Relaxed structures: In0.5Ga0.5Sb/In0.375Al0.625As0.5Sb0.5 on GaSb(001)

Each layer is strained to the substrate's lattice, and an alloy is one quasirandom cell.

A superlattice of the two layers (Al13As12Ga12In23Sb36), relaxed in r2SCAN:
96
Lattice="8.6394 0 0 0 8.6394 0 0 0 37.5277" pbc="T T T"
Ga 8.637 4.382 0.781
Ga 4.312 4.451 0.753
Ga 4.343 8.525 0.755
In 8.607 8.611 0.943
Sb 2.164 4.356 2.273
Sb 6.465 4.444 2.308
Sb 2.31 8.632 2.406
Sb 6.319 8.531 2.493
In 2.237 2.219 4.047
In 6.411 2.225 4.014
Ga 6.43 6.426 4.041
In 2.197 6.447 4.09
Sb 8.52 6.477 5.609
Sb 8.635 2.156 5.677
Sb 4.431 6.377 5.74
Sb 4.334 2.28 5.857
In 8.602 4.344 7.381
Ga 4.371 4.37 7.417
In 4.36 8.61 7.401
In 8.585 8.609 7.384
Sb 2.259 4.423 8.957
Sb 6.391 4.321 9.082
Sb 2.15 8.536 9.072
Sb 6.477 0.007 9.196
In 2.198 2.199 10.63
Ga 2.198 6.436 10.637
Ga 6.447 6.447 10.646
Ga 6.44 2.199 10.655
Sb 0.002 6.365 12.099
Sb 8.543 2.286 12.198
Sb 4.325 6.472 12.225
Sb 4.415 2.148 12.321
In 8.616 8.614 13.72
Ga 4.357 4.337 13.791
Ga 8.587 4.361 13.798
Ga 4.362 8.601 13.81
Sb 2.158 4.309 15.239
Sb 2.226 0.007 15.325
Sb 6.464 4.398 15.39
Sb 6.434 8.543 15.426
In 2.154 2.187 17.034
In 2.166 6.448 16.999
Ga 6.456 6.469 17.016
In 6.48 2.151 17.063
Sb 8.541 6.387 18.611
Sb 4.402 6.546 18.631
Sb 4.302 2.054 18.77
Sb 0.01 2.234 18.802
In 4.379 4.345 20.299
Al 8.542 4.38 20.331
Al 4.324 8.574 20.331
In 0.02 8.557 20.354
As 6.365 8.603 21.707
As 6.55 4.349 21.766
As 2.301 8.476 21.78
Sb 2.078 4.44 21.882
In 6.449 2.138 23.189
In 2.198 2.008 23.282
In 6.403 6.501 23.3
Al 2.291 6.615 23.41
Sb 8.605 2.011 24.914
As 4.279 6.528 24.906
Sb 0.069 6.616 24.869
Sb 4.356 2.15 25.011
Al 4.313 4.479 26.314
In 0.02 4.322 26.437
Al 4.411 8.514 26.426
Al 8.504 8.617 26.559
Sb 2.168 8.605 27.912
As 6.429 8.581 27.918
Sb 6.349 4.349 27.99
Sb 2.305 4.352 28.017
Al 6.345 2.009 29.329
Al 2.307 2.12 29.437
Al 6.451 6.6 29.426
Al 2.172 6.513 29.53
As 8.601 6.441 30.742
As 4.353 1.991 30.813
Sb 8.62 2.217 30.769
As 4.344 6.636 30.776
In 4.405 4.331 32.102
Al 8.536 4.464 32.217
Al 4.325 8.607 32.278
In 0.028 8.537 32.351
As 6.532 4.382 33.627
Sb 2.117 4.438 33.696
As 6.363 8.611 33.67
As 2.309 8.52 33.757
In 6.466 2.187 35.084
In 2.186 2.085 35.209
In 6.363 6.486 35.228
Al 2.316 6.57 35.281
Sb 0.086 6.469 36.724
Sb 8.599 2.209 36.846
As 4.251 6.49 36.829
Sb 4.37 2.171 36.905
